Relaxed structures from a DFT study of CH2CC adsorbed on Al/Ni-terminated NiAl(110)

They can include metastable forms and reference structures, such as a clean host or a free molecule. Learned potentials proposed many of the starting structures, and made any amorphous part.

A slab (Al32C3H2Ni32), relaxed in rev-vdW-DF2 with the first 32 atoms held:
69
Lattice="9.9787 0 0 -3.3262 9.408 0 0 0 22.5" pbc="T T F"
Ni 0 0 6
Al 2.495 0 6
Ni 4.989 0 6
Al 7.484 0 6
Al -0.832 2.352 6
Ni 1.663 2.352 6
Al 4.158 2.352 6
Ni 6.652 2.352 6
Ni -1.663 4.704 6
Al 0.832 4.704 6
Ni 3.326 4.704 6
Al 5.821 4.704 6
Al -2.495 7.056 6
Ni 0 7.056 6
Al 2.495 7.056 6
Ni 4.989 7.056 6
Al 0.832 1.176 8.037
Ni 3.326 1.176 8.037
Al 5.821 1.176 8.037
Ni 8.316 1.176 8.037
Ni 0 3.528 8.037
Al 2.495 3.528 8.037
Ni 4.989 3.528 8.037
Al 7.484 3.528 8.037
Al -0.832 5.88 8.037
Ni 1.663 5.88 8.037
Al 4.158 5.88 8.037
Ni 6.653 5.88 8.037
Ni -1.663 8.232 8.037
Al 0.832 8.232 8.037
Ni 3.326 8.232 8.037
Al 5.821 8.232 8.037
Al -0.824 2.363 10.037
Ni 1.68 2.357 10.047
Ni 6.652 2.36 10.034
Ni -1.653 4.715 10.024
Al 0.828 4.711 10.04
Ni 3.343 4.687 10.046
Al 2.494 7.046 10.048
Al 7.477 7.048 10.035
Ni 4.99 7.058 10.021
Al 4.156 9.407 10.024
Ni 6.627 9.404 10.014
Al 4.173 2.349 10.065
Al 5.817 4.697 10.088
Ni 0.009 7.073 10.072
Al -0.845 9.399 10.063
Ni 1.639 9.388 10.121
Ni 8.331 1.19 11.942
Ni -1.712 8.19 11.95
Ni 3.338 8.226 11.931
Ni 3.114 1.231 11.99
Ni -0.006 3.546 11.975
Ni 1.656 5.876 11.97
Ni 6.667 5.908 11.982
Al 0.754 1.167 12.149
Al 5.937 1.161 12.089
Al 2.448 3.589 12.139
Ni 4.976 3.56 12.124
Al 7.507 3.554 12.138
Al -0.838 5.879 12.171
Al 4.158 5.908 12.159
Al 5.805 8.236 12.165
Al 0.841 8.191 12.375
C 4.521 2.148 13.298
C 4.133 0.991 13.745
C 0.778 9.082 14.302
H -0.207 8.79 14.691
H 1.59 8.848 15.006

A slab (Al32C3H2Ni32), relaxed in rev-vdW-DF2 with the first 32 atoms held:
69
Lattice="9.9787 0 0 -3.3262 9.408 0 0 0 22.5" pbc="T T F"
Ni 0 0 6
Al 2.495 0 6
Ni 4.989 0 6
Al 7.484 0 6
Al -0.832 2.352 6
Ni 1.663 2.352 6
Al 4.158 2.352 6
Ni 6.652 2.352 6
Ni -1.663 4.704 6
Al 0.832 4.704 6
Ni 3.326 4.704 6
Al 5.821 4.704 6
Al -2.495 7.056 6
Ni 0 7.056 6
Al 2.495 7.056 6
Ni 4.989 7.056 6
Al 0.832 1.176 8.037
Ni 3.326 1.176 8.037
Al 5.821 1.176 8.037
Ni 8.316 1.176 8.037
Ni 0 3.528 8.037
Al 2.495 3.528 8.037
Ni 4.989 3.528 8.037
Al 7.484 3.528 8.037
Al -0.832 5.88 8.037
Ni 1.663 5.88 8.037
Al 4.158 5.88 8.037
Ni 6.653 5.88 8.037
Ni -1.663 8.232 8.037
Al 0.832 8.232 8.037
Ni 3.326 8.232 8.037
Al 5.821 8.232 8.037
Al 2.489 0.009 10.036
Ni 9.969 0.02 10.01
Al 4.138 2.341 10.026
Al 9.14 2.348 10.043
Ni 1.641 2.36 10.012
Al 0.82 4.713 10.028
Ni 0.02 7.073 10.01
Al 2.502 7.063 10.042
Ni 1.671 9.407 10.021
Al 4.153 9.407 10.037
Ni 6.647 2.381 10.08
Ni 3.327 4.718 10.058
Al 5.808 4.708 10.149
Ni 8.275 4.669 10.085
Ni 5.009 7.027 10.105
Al -2.484 7.068 10.052
Ni -0.009 3.553 11.94
Ni 3.289 1.158 11.969
Ni 8.292 1.162 11.963
Ni 1.642 5.891 11.953
Ni 3.315 8.249 11.97
Ni -1.64 8.3 11.974
Ni 4.831 3.325 12.058
Al 2.413 3.514 12.144
Al -0.798 5.935 12.092
Ni 6.756 6.107 12.124
Al 5.798 1.129 12.178
Al 0.811 1.2 12.165
Al 4.053 5.928 12.207
Al 0.829 8.243 12.172
Al 5.818 8.323 12.15
Al 7.524 3.445 12.25
C 5.465 4.855 13.065
C 6.665 4.903 13.68
C 7.523 4.111 14.427
H -1.433 4.431 14.634
H 7.104 3.35 15.095

A slab (Al32C3H2Ni32), relaxed in rev-vdW-DF2 with the first 32 atoms held:
69
Lattice="9.9787 0 0 -3.3262 9.408 0 0 0 22.5" pbc="T T F"
Ni 0 0 6
Al 2.495 0 6
Ni 4.989 0 6
Al 7.484 0 6
Al -0.832 2.352 6
Ni 1.663 2.352 6
Al 4.158 2.352 6
Ni 6.652 2.352 6
Ni -1.663 4.704 6
Al 0.832 4.704 6
Ni 3.326 4.704 6
Al 5.821 4.704 6
Al -2.495 7.056 6
Ni 0 7.056 6
Al 2.495 7.056 6
Ni 4.989 7.056 6
Al 0.832 1.176 8.037
Ni 3.326 1.176 8.037
Al 5.821 1.176 8.037
Ni 8.316 1.176 8.037
Ni 0 3.528 8.037
Al 2.495 3.528 8.037
Ni 4.989 3.528 8.037
Al 7.484 3.528 8.037
Al -0.832 5.88 8.037
Ni 1.663 5.88 8.037
Al 4.158 5.88 8.037
Ni 6.653 5.88 8.037
Ni -1.663 8.232 8.037
Al 0.832 8.232 8.037
Ni 3.326 8.232 8.037
Al 5.821 8.232 8.037
Al 2.502 0.004 10.043
Al 7.504 0.011 10.027
Al -0.826 2.343 10.036
Ni 1.673 2.332 10.01
Al 4.163 2.353 10.037
Ni 6.644 2.353 10.022
Al 5.814 4.697 10.042
Ni 8.295 4.687 10.01
Al -2.483 7.047 10.029
Ni -3.304 9.4 10.012
Al 0.821 4.692 10.052
Ni 3.307 4.733 10.105
Ni 4.989 7.041 10.058
Ni 0.04 7.09 10.086
Al 2.508 7.052 10.148
Ni 1.669 9.379 10.081
Ni -1.653 8.207 11.941
Ni 3.35 1.187 11.963
Ni 8.352 1.194 11.969
Ni -0.023 3.459 11.974
Ni 5 3.511 11.97
Ni 6.673 5.869 11.953
Al 2.498 3.436 12.15
Ni 1.56 5.652 12.125
Al -0.866 5.825 12.092
Al 5.903 8.246 12.144
Ni 3.484 8.433 12.059
Al 0.851 1.152 12.165
Al 5.843 1.222 12.178
Al 7.486 3.517 12.172
Al 4.261 5.831 12.206
Al 0.793 8.311 12.25
C 2.85 6.904 13.066
C 1.652 6.857 13.683
C 0.791 7.644 14.432
H -0.232 7.324 14.633
H 1.207 8.403 15.104

A slab (Al32C3H2Ni32), relaxed in rev-vdW-DF2 with the first 32 atoms held:
69
Lattice="9.9787 0 0 -3.3262 9.408 0 0 0 22.5" pbc="T T F"
Ni 0 0 6
Al 2.495 0 6
Ni 4.989 0 6
Al 7.484 0 6
Al -0.832 2.352 6
Ni 1.663 2.352 6
Al 4.158 2.352 6
Ni 6.652 2.352 6
Ni -1.663 4.704 6
Al 0.832 4.704 6
Ni 3.326 4.704 6
Al 5.821 4.704 6
Al -2.495 7.056 6
Ni 0 7.056 6
Al 2.495 7.056 6
Ni 4.989 7.056 6
Al 0.832 1.176 8.037
Ni 3.326 1.176 8.037
Al 5.821 1.176 8.037
Ni 8.316 1.176 8.037
Ni 0 3.528 8.037
Al 2.495 3.528 8.037
Ni 4.989 3.528 8.037
Al 7.484 3.528 8.037
Al -0.832 5.88 8.037
Ni 1.663 5.88 8.037
Al 4.158 5.88 8.037
Ni 6.653 5.88 8.037
Ni -1.663 8.232 8.037
Al 0.832 8.232 8.037
Ni 3.326 8.232 8.037
Al 5.821 8.232 8.037
Al 7.487 0.01 10.034
Ni 9.966 0.004 10.016
Ni 1.633 2.339 10.009
Al 4.14 2.347 10.044
Al 9.126 2.347 10.038
Al 0.83 4.699 10.023
Ni 0.019 7.049 10.015
Al -2.476 7.074 10.015
Al 2.502 7.059 10.039
Al -0.829 9.404 10.03
Ni 1.672 9.396 10.007
Ni 6.616 2.398 10.124
Ni 3.36 4.727 10.096
Ni 8.298 4.686 10.064
Ni 4.99 7.028 10.1
Al 5.818 4.713 10.202
Ni -0.007 3.519 11.95
Ni 1.663 5.869 11.937
Ni 3.296 1.107 11.966
Ni 8.322 1.175 11.975
Ni 3.345 8.247 11.955
Ni -1.622 8.263 11.964
Al 5.835 1.063 12.145
Al 2.402 3.491 12.079
Ni 6.867 6.137 12.079
Al 0.824 1.169 12.173
Ni 4.802 3.212 12.175
Al 7.57 3.487 12.233
Al -0.731 5.901 12.157
Al 0.854 8.213 12.17
Al 5.837 8.305 12.175
Al 4.086 5.991 12.277
C 6.122 4.626 12.94
C 4.88 4.689 13.572
C 4.304 3.579 14.234
H 3.272 3.642 14.598
H 4.931 2.857 14.771

A slab (Al32C3H2Ni32), relaxed in rev-vdW-DF2 with the first 32 atoms held:
69
Lattice="9.9787 0 0 -3.3262 9.408 0 0 0 22.5" pbc="T T F"
Ni 0 0 6
Al 2.495 0 6
Ni 4.989 0 6
Al 7.484 0 6
Al -0.832 2.352 6
Ni 1.663 2.352 6
Al 4.158 2.352 6
Ni 6.652 2.352 6
Ni -1.663 4.704 6
Al 0.832 4.704 6
Ni 3.326 4.704 6
Al 5.821 4.704 6
Al -2.495 7.056 6
Ni 0 7.056 6
Al 2.495 7.056 6
Ni 4.989 7.056 6
Al 0.832 1.176 8.037
Ni 3.326 1.176 8.037
Al 5.821 1.176 8.037
Ni 8.316 1.176 8.037
Ni 0 3.528 8.037
Al 2.495 3.528 8.037
Ni 4.989 3.528 8.037
Al 7.484 3.528 8.037
Al -0.832 5.88 8.037
Ni 1.663 5.88 8.037
Al 4.158 5.88 8.037
Ni 6.653 5.88 8.037
Ni -1.663 8.232 8.037
Al 0.832 8.232 8.037
Ni 3.326 8.232 8.037
Al 5.821 8.232 8.037
Al 2.499 0.023 10.026
Ni 6.644 2.327 10.01
Ni 1.648 2.37 10.012
Al 4.148 2.354 10.036
Al 9.134 2.36 10.029
Al 0.833 4.712 10.043
Ni 3.305 4.707 10.01
Al 2.495 7.061 10.037
Ni 1.667 9.401 10.021
Al 4.154 9.399 10.042
Al 5.814 4.69 10.052
Ni -1.644 4.753 10.085
Ni 5.024 7.047 10.105
Ni -0.029 7.052 10.08
Al 7.476 7.067 10.149
Ni 6.639 9.403 10.058
Ni -0.027 3.529 11.94
Ni 3.331 1.217 11.968
Ni 8.299 1.193 11.952
Ni 4.933 3.483 11.974
Ni 1.668 5.907 11.963
Ni 3.307 8.237 11.969
Al 0.818 1.258 12.144
Al 7.444 3.478 12.092
Ni 6.474 5.706 12.125
Al 4.071 5.853 12.15
Ni -1.525 8.448 12.057
Al 5.81 1.175 12.172
Al 2.466 3.539 12.165
Al -0.741 5.87 12.25
Al 0.869 8.269 12.177
Al 5.74 8.314 12.207
C 7.223 7.342 13.063
C 7.58 6.196 13.681
C -1.366 5.652 14.429
H -1.322 4.582 14.635
H -0.789 6.302 15.097
